Relaxed surfaces of CaAl2O4 (P21/c)

Miller indices refer to the conventional cell with roughly a = 8.0 Å, b = 8.6 Å, c = 10.3 Å, beta = 94.8°. A slab's termination, or an adsorbate's site, needn't be the most stable one. Unless it was free, the lattice is the bulk crystal's, which may come from another functional.

A (11-1) slab (32 Al, 16 Ca and 64 O atoms), relaxed in RPBE with the first 60 atoms held:
112
Lattice="12.1278 0 0 -5.0222 11.659 0 0 0 26.5586" pbc="T T F"
Al 7.674 2.636 10.433
Al 5.421 8.799 10.482
Al 10.893 0.138 10.747
Al 8.124 5.634 10.697
O 8.782 3.98 10.808
Ca -1.014 3.285 11.029
O 1.886 8.184 11.035
O 2.057 4.988 11.079
Al 2.675 3.317 11.156
O 1.296 2.168 11.334
O -2.946 6.863 11.423
Al 0.376 9.016 11.5
O 6.58 5.652 11.597
Ca -3.773 9.052 11.594
O -1.969 11.493 11.618
Al -1.237 6.488 11.731
O 7.272 11.174 11.684
O 10.194 1.318 11.889
O 7.28 1.667 11.891
Al 1.532 0.597 12.161
O 5.873 8.439 12.19
O 1.01 10.514 12.262
Ca 5.048 1.021 12.435
O 3.946 3.091 12.377
O -0.908 4.966 12.623
O -0.45 7.86 12.596
Ca 2.08 6.697 12.825
Al 5.844 6.753 12.796
Al 8.724 1.256 12.889
O 4.27 6.005 13.149
O 3.586 11.201 13.41
Al 4.154 4.291 13.669
Ca 5.776 10.509 13.733
Al 2.012 10.453 13.763
O 1.658 0.581 13.935
O -3.822 9.346 13.962
Ca 7.83 4.527 14.123
O 8.932 2.456 14.182
O 6.846 6.692 14.297
Al -0.782 4.951 14.397
O 1.982 8.767 14.369
O 5.598 3.88 14.668
O 2.684 4.229 14.67
Al -3.035 10.718 14.827
O -2.303 5.713 14.94
O 0.584 6.032 14.874
Ca -0.499 8.155 14.965
O 1.276 11.554 14.962
Al 7.48 8.191 15.059
O -1.326 10.343 15.136
O -0.546 3.379 15.224
Al 10.203 2.231 15.402
O 10.821 0.559 15.479
Ca 1.764 2.262 15.529
O 5.97 9.022 15.524
O 4.096 1.568 15.751
Al 1.985 5.41 15.812
Al -0.268 11.572 15.861
Al 5.204 2.911 16.126
Al 2.435 8.408 16.076
O 7.78 9.188 7.337
Al 7.517 7.859 8.415
Ca 0.064 8.033 8.502
O 1.982 9.234 8.52
Al -4.464 10.507 8.609
O 1.857 6.471 8.651
Ca 1.401 1.883 8.863
O -2.826 11.135 8.886
O 7.719 6.283 9.004
O 11.709 0.3 9.087
O 7.268 1.545 9.071
O 0.34 3.745 9.164
Al 5.343 2.105 9.376
Al 2.68 7.881 9.412
O 3.563 2.868 9.558
O 4.969 0.436 9.732
Al 0.954 5.317 9.66
O 4.446 7.564 9.677
O 7.061 9.028 9.714
Ca 2.328 11.06 9.782
O 6.119 3.533 10.023
Al -1.433 11.032 9.992
Ca 4.788 5.236 10.147
O -0.467 6.309 10.128
O -0.768 9.382 10.145
O 4.707 10.449 10.464
O 3.149 6.758 16.094
Ca 8.09 0.311 16.412
O 8.624 7.825 16.414
O -3.805 10.897 16.43
O 6.759 2.014 16.536
Al 9.289 6.175 16.567
O 7.909 5.112 16.826
Ca 5.528 6.147 16.777
O 0.794 8.178 16.845
Al 11.925 0.23 16.899
O 3.41 9.642 16.882
O 9.315 2.68 17
Al 5.175 9.325 17.147
Al 7.535 3.443 17.183
O 0.41 1.802 17.394
O 5.61 4.002 17.487
O 1.169 5.248 17.472
O 0.137 10.924 17.555
Ca -0.651 3.665 17.696
O -1.446 6.071 17.673
Al 0.192 6.699 17.949
O 5.998 10.736 17.907
O 5.874 7.972 18.039
Ca 7.792 9.173 18.057
Al 0.339 9.347 18.144
O 0.076 8.019 19.222

A (11-1) slab (32 Al, 16 Ca and 64 O atoms), relaxed in RPBE with the first 81 atoms held:
112
Lattice="12.1278 0 0 -5.0222 11.659 0 0 0 26.5586" pbc="T T F"
O 7.78 9.188 6.087
Al 7.517 7.859 7.165
Ca 0.064 8.033 7.252
O 1.982 9.234 7.27
O 1.857 6.471 7.401
Al -4.464 10.507 7.359
Ca 1.401 1.883 7.613
O -2.826 11.135 7.636
O 11.709 0.3 7.837
O 7.268 1.545 7.821
O 7.719 6.283 7.754
O 0.34 3.745 7.914
Al 5.343 2.105 8.126
Al 2.68 7.881 8.162
O 3.563 2.868 8.308
Al 0.954 5.317 8.41
O 4.446 7.564 8.427
O 4.969 0.436 8.482
O 7.061 9.028 8.464
Ca 2.328 11.06 8.532
Al -1.433 11.032 8.742
O 6.119 3.533 8.773
Ca 4.788 5.236 8.897
O -0.467 6.309 8.878
O -0.768 9.382 8.895
Al 7.674 2.636 9.183
Al 5.421 8.799 9.232
O 4.707 10.449 9.214
Al 8.124 5.634 9.447
Al 10.893 0.138 9.497
O 8.782 3.98 9.558
Ca -1.014 3.285 9.779
O 2.057 4.988 9.829
O 1.886 8.184 9.785
Al 2.675 3.317 9.906
O 1.296 2.168 10.084
O -2.946 6.863 10.173
Al 0.376 9.016 10.25
O 6.58 5.652 10.347
Ca -3.773 9.052 10.344
O 7.272 11.174 10.434
O -1.969 11.493 10.368
Al -1.237 6.488 10.481
O 10.194 1.318 10.639
O 7.28 1.667 10.641
Al 1.532 0.597 10.911
O 5.873 8.439 10.94
O 1.01 10.514 11.012
O 3.946 3.091 11.127
Ca 5.048 1.021 11.185
O -0.45 7.86 11.346
O -0.908 4.966 11.373
Al 5.844 6.753 11.546
Al 8.724 1.256 11.639
Ca 2.08 6.697 11.575
O 4.27 6.005 11.899
O 3.586 11.201 12.16
Al 4.154 4.291 12.419
Al 2.012 10.453 12.513
Ca 5.776 10.509 12.483
O 1.658 0.581 12.685
O -3.822 9.346 12.712
O 8.932 2.456 12.932
Ca 7.83 4.527 12.873
O 6.846 6.692 13.047
Al -0.782 4.951 13.147
O 1.982 8.767 13.119
O 5.598 3.88 13.418
O 2.684 4.229 13.42
O 0.584 6.032 13.624
Al -3.035 10.718 13.577
O -2.303 5.713 13.69
Ca -0.499 8.155 13.715
O 1.276 11.554 13.712
Al 7.48 8.191 13.809
O -1.326 10.343 13.886
O -0.546 3.379 13.974
O 10.821 0.559 14.229
Al 10.203 2.231 14.152
Ca 1.764 2.262 14.279
O 5.97 9.022 14.274
Al 2.004 5.468 14.589
O 4.14 1.538 14.719
Al 2.589 8.289 14.727
Al -0.225 11.513 14.721
O 3.286 6.683 14.802
Al 5.412 2.776 14.897
Ca 8.179 0.193 15.117
O 6.988 1.982 15.176
O 8.644 7.829 15.153
O -3.808 10.883 15.179
Al 9.332 6.19 15.321
O 7.977 5.107 15.602
Ca 5.649 6.028 15.581
O 0.922 8.105 15.555
O 3.455 9.546 15.628
Al 11.925 0.218 15.653
O 9.427 2.705 15.797
Al 5.222 9.268 15.914
Al 7.676 3.412 15.955
O 0.426 1.782 16.146
O 1.235 5.24 16.232
O 5.815 3.86 16.287
O 0.288 10.855 16.344
Ca -0.601 3.659 16.445
O -1.386 6.113 16.41
Al 0.268 6.687 16.696
O 6.004 10.709 16.659
O 5.951 7.921 16.784
Ca 7.85 9.175 16.803
Al 0.582 9.276 16.881
O 0.27 7.979 17.978

A (11-1) slab with H added as an adsorbate (32 Al, 16 Ca, 1 H and 64 O atoms, net moment 1 μB), relaxed in RPBE with the first 81 atoms held:
113
Lattice="12.1278 0 0 -5.0222 11.659 0 0 0 26.5586" pbc="T T F"
O 7.78 9.188 6.087
Al 7.517 7.859 7.165
Ca 0.064 8.033 7.252
O 1.982 9.234 7.27
O 1.857 6.471 7.401
Al -4.464 10.507 7.359
Ca 1.401 1.883 7.613
O -2.826 11.135 7.636
O 11.709 0.3 7.837
O 7.268 1.545 7.821
O 7.719 6.283 7.754
O 0.34 3.745 7.914
Al 5.343 2.105 8.126
Al 2.68 7.881 8.162
O 3.563 2.868 8.308
Al 0.954 5.317 8.41
O 4.446 7.564 8.427
O 4.969 0.436 8.482
O 7.061 9.028 8.464
Ca 2.328 11.06 8.532
Al -1.433 11.032 8.742
O 6.119 3.533 8.773
Ca 4.788 5.236 8.897
O -0.467 6.309 8.878
O -0.768 9.382 8.895
Al 7.674 2.636 9.183
Al 5.421 8.799 9.232
O 4.707 10.449 9.214
Al 8.124 5.634 9.447
Al 10.893 0.138 9.497
O 8.782 3.98 9.558
Ca -1.014 3.285 9.779
O 2.057 4.988 9.829
O 1.886 8.184 9.785
Al 2.675 3.317 9.906
O 1.296 2.168 10.084
O -2.946 6.863 10.173
Al 0.376 9.016 10.25
O 6.58 5.652 10.347
Ca -3.773 9.052 10.344
O 7.272 11.174 10.434
O -1.969 11.493 10.368
Al -1.237 6.488 10.481
O 10.194 1.318 10.639
O 7.28 1.667 10.641
Al 1.532 0.597 10.911
O 5.873 8.439 10.94
O 1.01 10.514 11.012
O 3.946 3.091 11.127
Ca 5.048 1.021 11.185
O -0.45 7.86 11.346
O -0.908 4.966 11.373
Al 5.844 6.753 11.546
Al 8.724 1.256 11.639
Ca 2.08 6.697 11.575
O 4.27 6.005 11.899
O 3.586 11.201 12.16
Al 4.154 4.291 12.419
Al 2.012 10.453 12.513
Ca 5.776 10.509 12.483
O 1.658 0.581 12.685
O -3.822 9.346 12.712
O 8.932 2.456 12.932
Ca 7.83 4.527 12.873
O 6.846 6.692 13.047
Al -0.782 4.951 13.147
O 1.982 8.767 13.119
O 5.598 3.88 13.418
O 2.684 4.229 13.42
O 0.584 6.032 13.624
Al -3.035 10.718 13.577
O -2.303 5.713 13.69
Ca -0.499 8.155 13.715
O 1.276 11.554 13.712
Al 7.48 8.191 13.809
O -1.326 10.343 13.886
O -0.546 3.379 13.974
O 10.821 0.559 14.229
Al 10.203 2.231 14.152
Ca 1.764 2.262 14.279
O 5.97 9.022 14.274
Al 2.019 5.475 14.604
O 4.14 1.516 14.65
Al 2.563 8.342 14.737
Al -0.24 11.511 14.698
O 3.262 6.743 14.771
Al 5.271 2.869 14.906
O 8.572 7.775 15.181
O -3.811 10.856 15.179
Ca 7.931 0.341 15.325
Al 9.257 6.13 15.326
Ca 5.55 6.199 15.385
Al 11.93 0.222 15.641
O 7.87 5.012 15.57
O 0.897 8.13 15.56
O 3.416 9.635 15.612
O 6.77 2.294 15.674
O 9.51 2.556 15.781
Al 5.181 9.338 15.897
O 4.565 4.138 16.007
O 0.478 1.769 16.147
O 1.213 5.276 16.243
Al 8.016 3.399 16.337
O 0.357 10.899 16.32
O -1.439 6.079 16.397
Ca -0.561 3.631 16.477
Al 0.2 6.698 16.686
O 6.016 10.724 16.669
O 5.845 7.946 16.757
Ca 7.786 9.148 16.818
H 4.357 3.875 16.914
Al 0.543 9.299 16.875
O 0.164 8.01 17.956

A (11-1) slab (32 Al, 16 Ca and 64 O atoms), relaxed in RPBE with the first 81 atoms held:
112
Lattice="12.1278 0 0 -5.0222 11.659 0 0 0 26.5586" pbc="T T F"
O 7.78 9.188 6.087
Al 7.517 7.859 7.165
Ca 0.064 8.033 7.252
O 1.982 9.234 7.27
O 1.857 6.471 7.401
Al -4.464 10.507 7.359
Ca 1.401 1.883 7.613
O -2.826 11.135 7.636
O 11.709 0.3 7.837
O 7.268 1.545 7.821
O 7.719 6.283 7.754
O 0.34 3.745 7.914
Al 5.343 2.105 8.126
Al 2.68 7.881 8.162
O 3.563 2.868 8.308
Al 0.954 5.317 8.41
O 4.446 7.564 8.427
O 4.969 0.436 8.482
O 7.061 9.028 8.464
Ca 2.328 11.06 8.532
Al -1.433 11.032 8.742
O 6.119 3.533 8.773
Ca 4.788 5.236 8.897
O -0.467 6.309 8.878
O -0.768 9.382 8.895
Al 7.674 2.636 9.183
Al 5.421 8.799 9.232
O 4.707 10.449 9.214
Al 8.124 5.634 9.447
Al 10.893 0.138 9.497
O 8.782 3.98 9.558
Ca -1.014 3.285 9.779
O 2.057 4.988 9.829
O 1.886 8.184 9.785
Al 2.675 3.317 9.906
O 1.296 2.168 10.084
O -2.946 6.863 10.173
Al 0.376 9.016 10.25
O 6.58 5.652 10.347
Ca -3.773 9.052 10.344
O 7.272 11.174 10.434
O -1.969 11.493 10.368
Al -1.237 6.488 10.481
O 10.194 1.318 10.639
O 7.28 1.667 10.641
Al 1.532 0.597 10.911
O 5.873 8.439 10.94
O 1.01 10.514 11.012
O 3.946 3.091 11.127
Ca 5.048 1.021 11.185
O -0.45 7.86 11.346
O -0.908 4.966 11.373
Al 5.844 6.753 11.546
Al 8.724 1.256 11.639
Ca 2.08 6.697 11.575
O 4.27 6.005 11.899
O 3.586 11.201 12.16
Al 4.154 4.291 12.419
Al 2.012 10.453 12.513
Ca 5.776 10.509 12.483
O 1.658 0.581 12.685
O -3.822 9.346 12.712
O 8.932 2.456 12.932
Ca 7.83 4.527 12.873
O 6.846 6.692 13.047
Al -0.782 4.951 13.147
O 1.982 8.767 13.119
O 5.598 3.88 13.418
O 2.684 4.229 13.42
O 0.584 6.032 13.624
Al -3.035 10.718 13.577
O -2.303 5.713 13.69
Ca -0.499 8.155 13.715
O 1.276 11.554 13.712
Al 7.48 8.191 13.809
O -1.326 10.343 13.886
O -0.546 3.379 13.974
O 10.821 0.559 14.229
Al 10.203 2.231 14.152
Ca 1.764 2.262 14.279
O 5.97 9.022 14.274
O 4.104 1.522 14.637
Al 2.045 5.461 14.621
Al 2.549 8.344 14.736
Al -0.256 11.541 14.679
O 3.24 6.76 14.77
Al 5.119 2.973 14.996
O 8.609 7.805 15.172
O -3.811 10.866 15.181
Al 9.293 6.18 15.328
Ca 7.807 0.208 15.389
Al 11.924 0.219 15.639
Ca 5.39 6.098 15.555
O 0.879 8.153 15.561
O 3.412 9.614 15.633
O 6.707 2.248 15.675
O 7.919 5.062 15.688
O 9.511 2.605 15.812
Al 7.961 3.372 15.921
Al 5.193 9.327 15.901
O 0.449 1.773 16.148
O 4.56 4.191 16.066
O 1.195 5.307 16.248
O 0.43 10.936 16.296
O -1.438 6.093 16.428
Ca -0.472 3.673 16.454
Al 0.203 6.731 16.693
O 5.995 10.742 16.667
O 5.87 7.98 16.808
Ca 7.779 9.159 16.825
Al 0.538 9.33 16.866
O 0.146 8.054 17.956

A (100) slab (16 Al, 8 Ca and 32 O atoms), relaxed in r2SCAN with the first 20 atoms held:
56
Lattice="8.6045 0 0 0 10.2738 0 0 0 22.9395" pbc="T T F"
Al 7.674 0.3 9.836
Al 5.233 5.437 9.836
Al 3.462 3.107 9.92
Al 0.84 8.244 9.92
O 8.033 1.969 10.28
O 4.874 7.106 10.28
Ca 2.077 0.488 11.195
Ca 2.226 5.625 11.195
O 5.66 4.737 11.38
O 7.247 9.874 11.38
O 2.945 3.464 11.56
O 1.357 8.601 11.56
Ca 6.379 2.576 11.744
Ca 6.528 7.713 11.744
O 3.73 1.095 12.66
O 0.572 6.232 12.66
Al 5.142 5.094 13.02
Al 7.764 10.231 13.02
Al 3.372 2.764 13.103
Al 0.93 7.901 13.103
O 0.103 2.303 7.643
Ca 1.76 0.535 7.662
O 3.744 9.649 7.972
Ca 6.571 2.593 8.074
O 6.429 0.302 8.631
O 6.58 4.921 8.765
Al 4.742 0.359 9.11
Al 0.615 2.798 9.224
O 0.559 9.83 9.243
O 2.19 2.03 9.348
O 3.754 4.688 9.307
O 2.241 7.425 9.332
Al 8.036 5.563 9.368
Al 3.741 8.297 9.49
O 4.869 2.104 9.586
O 0.686 4.487 9.709
O 8.06 7.166 9.899
O 3.934 9.794 10.392
O 4.671 8.681 12.547
O 0.544 1.035 13.04
O 7.918 3.714 13.23
O 3.736 6.097 13.353
Al 4.864 10.177 13.45
O 6.364 0.776 13.608
Al 0.568 2.638 13.572
O 4.85 3.513 13.632
O 6.415 6.171 13.591
Al 7.989 5.403 13.715
O 8.045 8.644 13.697
Al 3.862 7.842 13.83
O 2.025 3.28 14.174
O 2.176 7.899 14.308
Ca 2.034 5.608 14.866
O 4.86 8.825 14.967
O 8.502 5.898 15.297
Ca 6.845 7.666 15.278

A (100) slab (16 Al, 8 Ca and 32 O atoms), relaxed in r2SCAN with the first 32 atoms held:
56
Lattice="8.6045 0 0 0 10.2738 0 0 0 22.9395" pbc="T T F"
Ca 1.76 0.535 6.412
O 0.103 2.303 6.393
O 3.744 9.649 6.722
Ca 6.571 2.593 6.824
O 6.429 0.302 7.381
O 6.58 4.921 7.515
Al 4.742 0.359 7.86
Al 0.615 2.798 7.974
O 0.559 9.83 7.993
O 2.19 2.03 8.098
O 3.754 4.688 8.057
Al 8.036 5.563 8.118
O 2.241 7.425 8.082
Al 3.741 8.297 8.24
O 4.869 2.104 8.336
O 0.686 4.487 8.459
Al 7.674 0.3 8.586
Al 5.233 5.437 8.586
O 8.06 7.166 8.649
Al 3.462 3.107 8.67
Al 0.84 8.244 8.67
O 8.033 1.969 9.03
O 4.874 7.106 9.03
O 3.934 9.794 9.142
Ca 2.077 0.488 9.945
Ca 2.226 5.625 9.945
O 5.66 4.737 10.13
O 7.247 9.874 10.13
O 2.945 3.464 10.31
O 1.357 8.601 10.31
Ca 6.379 2.576 10.494
Ca 6.528 7.713 10.494
O 4.701 8.721 11.363
O 0.641 6.19 11.542
O 0.514 1.081 11.739
Al 5.138 5.104 11.775
Al 7.737 10.271 11.755
O 3.586 1.039 11.88
Al 0.961 7.935 11.878
Al 3.424 2.777 11.952
O 7.917 3.721 11.99
O 3.738 6.102 12.117
Al 0.602 2.671 12.301
O 6.42 6.184 12.333
O 6.346 0.79 12.379
O 4.915 3.518 12.385
O 8.062 8.678 12.44
Al 4.853 10.161 12.393
Al 7.978 5.394 12.521
Al 3.883 7.838 12.611
O 2.031 3.356 12.933
O 2.199 7.933 13.086
Ca 1.996 5.649 13.627
O 4.874 8.801 13.791
Ca 6.881 7.677 14.046
O 8.451 5.903 14.111

A (100) slab with F added as an adsorbate (16 Al, 8 Ca, 1 F and 32 O atoms, net moment 1 μB), relaxed in r2SCAN with the first 32 atoms held:
57
Lattice="8.6045 0 0 0 10.2738 0 0 0 22.9395" pbc="T T F"
Ca 1.76 0.535 6.412
O 0.103 2.303 6.393
O 3.744 9.649 6.722
Ca 6.571 2.593 6.824
O 6.429 0.302 7.381
O 6.58 4.921 7.515
Al 4.742 0.359 7.86
Al 0.615 2.798 7.974
O 0.559 9.83 7.993
O 2.19 2.03 8.098
O 3.754 4.688 8.057
Al 8.036 5.563 8.118
O 2.241 7.425 8.082
Al 3.741 8.297 8.24
O 4.869 2.104 8.336
O 0.686 4.487 8.459
Al 7.674 0.3 8.586
Al 5.233 5.437 8.586
O 8.06 7.166 8.649
Al 3.462 3.107 8.67
Al 0.84 8.244 8.67
O 8.033 1.969 9.03
O 4.874 7.106 9.03
O 3.934 9.794 9.142
Ca 2.077 0.488 9.945
Ca 2.226 5.625 9.945
O 5.66 4.737 10.13
O 7.247 9.874 10.13
O 2.945 3.464 10.31
O 1.357 8.601 10.31
Ca 6.379 2.576 10.494
Ca 6.528 7.713 10.494
O 0.574 6.213 11.481
O 4.705 8.705 11.545
Al 5.06 5.138 11.736
O 0.508 1.061 11.768
O 3.528 1.101 11.804
O 3.624 6.141 11.831
Al 7.72 10.267 11.763
Al 3.382 2.841 11.944
Al 0.922 7.929 11.881
O 7.898 3.706 11.959
Al 4.807 0.053 12.333
O 6.323 0.885 12.262
Al 0.573 2.662 12.312
O 6.384 6.18 12.286
O 4.857 3.573 12.415
Al 7.958 5.385 12.468
O 7.995 8.665 12.451
Al 3.84 7.701 12.811
O 1.992 3.364 12.94
O 2.142 7.936 13.107
O 4.868 9.066 13.649
Ca 2.045 5.648 13.682
O 8.43 5.879 14.066
Ca 6.781 7.493 14.071
F 4.301 6.652 14.246

A (100) slab with F added as an adsorbate (16 Al, 8 Ca, 1 F and 32 O atoms, net moment 1 μB), relaxed in r2SCAN with the first 32 atoms held:
57
Lattice="8.6045 0 0 0 10.2738 0 0 0 22.9395" pbc="T T F"
Ca 1.76 0.535 6.412
O 0.103 2.303 6.393
O 3.744 9.649 6.722
Ca 6.571 2.593 6.824
O 6.429 0.302 7.381
O 6.58 4.921 7.515
Al 4.742 0.359 7.86
Al 0.615 2.798 7.974
O 0.559 9.83 7.993
O 2.19 2.03 8.098
O 3.754 4.688 8.057
Al 8.036 5.563 8.118
O 2.241 7.425 8.082
Al 3.741 8.297 8.24
O 4.869 2.104 8.336
O 0.686 4.487 8.459
Al 7.674 0.3 8.586
Al 5.233 5.437 8.586
O 8.06 7.166 8.649
Al 3.462 3.107 8.67
Al 0.84 8.244 8.67
O 8.033 1.969 9.03
O 4.874 7.106 9.03
O 3.934 9.794 9.142
Ca 2.077 0.488 9.945
Ca 2.226 5.625 9.945
O 5.66 4.737 10.13
O 7.247 9.874 10.13
O 2.945 3.464 10.31
O 1.357 8.601 10.31
Ca 6.379 2.576 10.494
Ca 6.528 7.713 10.494
O 4.594 8.848 11.265
O 0.539 6.199 11.458
Al 7.752 0.048 11.75
O 0.506 1.115 11.703
O 3.497 1.082 11.847
Al 5.089 5.093 11.759
O 3.684 6.157 11.946
Al 0.868 7.913 11.852
Al 3.267 2.829 11.963
O 7.846 3.664 12.025
Al 4.797 0.041 12.322
O 6.304 0.842 12.273
O 6.363 6.187 12.326
O 4.762 3.567 12.439
O 7.986 8.685 12.404
Al 7.927 5.33 12.463
Al 3.727 7.843 12.464
Al 0.378 2.523 12.763
O 1.909 3.405 12.918
O 2.118 7.926 13.057
O 4.851 8.817 13.493
Ca 1.95 5.556 13.593
O 8.431 5.939 14.03
Ca 6.949 7.612 14.029
F 8.512 1.999 14.292

A (100) slab (16 Al, 8 Ca and 32 O atoms), relaxed in HSE06+D4 with the first 32 atoms held:
56
Lattice="8.6045 0 0 0 10.2738 0 0 0 22.9395" pbc="T T F"
Ca 1.76 0.535 6.412
O 0.103 2.303 6.393
O 3.744 9.649 6.722
Ca 6.571 2.593 6.824
O 6.429 0.302 7.381
O 6.58 4.921 7.515
Al 4.742 0.359 7.86
Al 0.615 2.798 7.974
O 0.559 9.83 7.993
O 2.19 2.03 8.098
O 3.754 4.688 8.057
Al 8.036 5.563 8.118
O 2.241 7.425 8.082
Al 3.741 8.297 8.24
O 4.869 2.104 8.336
O 0.686 4.487 8.459
Al 7.674 0.3 8.586
Al 5.233 5.437 8.586
O 8.06 7.166 8.649
Al 3.462 3.107 8.67
Al 0.84 8.244 8.67
O 8.033 1.969 9.03
O 4.874 7.106 9.03
O 3.934 9.794 9.142
Ca 2.077 0.488 9.945
Ca 2.226 5.625 9.945
O 5.66 4.737 10.13
O 7.247 9.874 10.13
O 2.945 3.464 10.31
O 1.357 8.601 10.31
Ca 6.379 2.576 10.494
Ca 6.528 7.713 10.494
O 4.701 8.719 11.349
O 0.642 6.192 11.521
O 0.516 1.083 11.726
Al 7.743 10.271 11.746
Al 5.136 5.105 11.765
O 3.596 1.042 11.863
Al 3.43 2.776 11.941
Al 0.958 7.933 11.868
O 7.93 3.723 11.962
O 3.743 6.105 12.108
Al 0.61 2.674 12.275
O 6.424 6.182 12.31
O 6.349 0.786 12.364
O 4.914 3.522 12.377
O 8.065 8.68 12.429
Al 4.858 10.159 12.369
Al 7.979 5.393 12.492
Al 3.883 7.841 12.592
O 2.033 3.354 12.914
O 2.201 7.927 13.066
Ca 1.993 5.65 13.592
O 4.876 8.798 13.767
Ca 6.88 7.67 14.015
O 8.451 5.901 14.08

A (100) slab with F added as an adsorbate (16 Al, 8 Ca, 1 F and 32 O atoms, net moment 1 μB), relaxed in HSE06+D4 with the first 32 atoms held:
57
Lattice="8.6045 0 0 0 10.2738 0 0 0 22.9395" pbc="T T F"
Ca 1.76 0.535 6.412
O 0.103 2.303 6.393
O 3.744 9.649 6.722
Ca 6.571 2.593 6.824
O 6.429 0.302 7.381
O 6.58 4.921 7.515
Al 4.742 0.359 7.86
Al 0.615 2.798 7.974
O 0.559 9.83 7.993
O 2.19 2.03 8.098
O 3.754 4.688 8.057
Al 8.036 5.563 8.118
O 2.241 7.425 8.082
Al 3.741 8.297 8.24
O 4.869 2.104 8.336
O 0.686 4.487 8.459
Al 7.674 0.3 8.586
Al 5.233 5.437 8.586
O 8.06 7.166 8.649
Al 3.462 3.107 8.67
Al 0.84 8.244 8.67
O 8.033 1.969 9.03
O 4.874 7.106 9.03
O 3.934 9.794 9.142
Ca 2.077 0.488 9.945
Ca 2.226 5.625 9.945
O 5.66 4.737 10.13
O 7.247 9.874 10.13
O 2.945 3.464 10.31
O 1.357 8.601 10.31
Ca 6.379 2.576 10.494
Ca 6.528 7.713 10.494
O 0.57 6.214 11.457
O 4.722 8.692 11.565
Al 5.058 5.137 11.725
O 0.512 1.063 11.752
O 3.54 1.102 11.788
O 3.622 6.135 11.825
Al 7.728 10.268 11.752
Al 3.388 2.839 11.933
O 7.911 3.707 11.93
Al 0.92 7.924 11.868
O 6.329 0.882 12.249
Al 4.814 0.054 12.313
Al 0.582 2.664 12.28
O 6.386 6.177 12.266
O 4.856 3.576 12.407
Al 7.959 5.381 12.438
O 8.002 8.667 12.44
Al 3.835 7.693 12.799
O 1.994 3.362 12.92
O 2.14 7.927 13.089
O 4.864 9.073 13.637
Ca 2.041 5.643 13.653
O 8.43 5.876 14.035
Ca 6.794 7.491 14.036
F 4.297 6.658 14.236
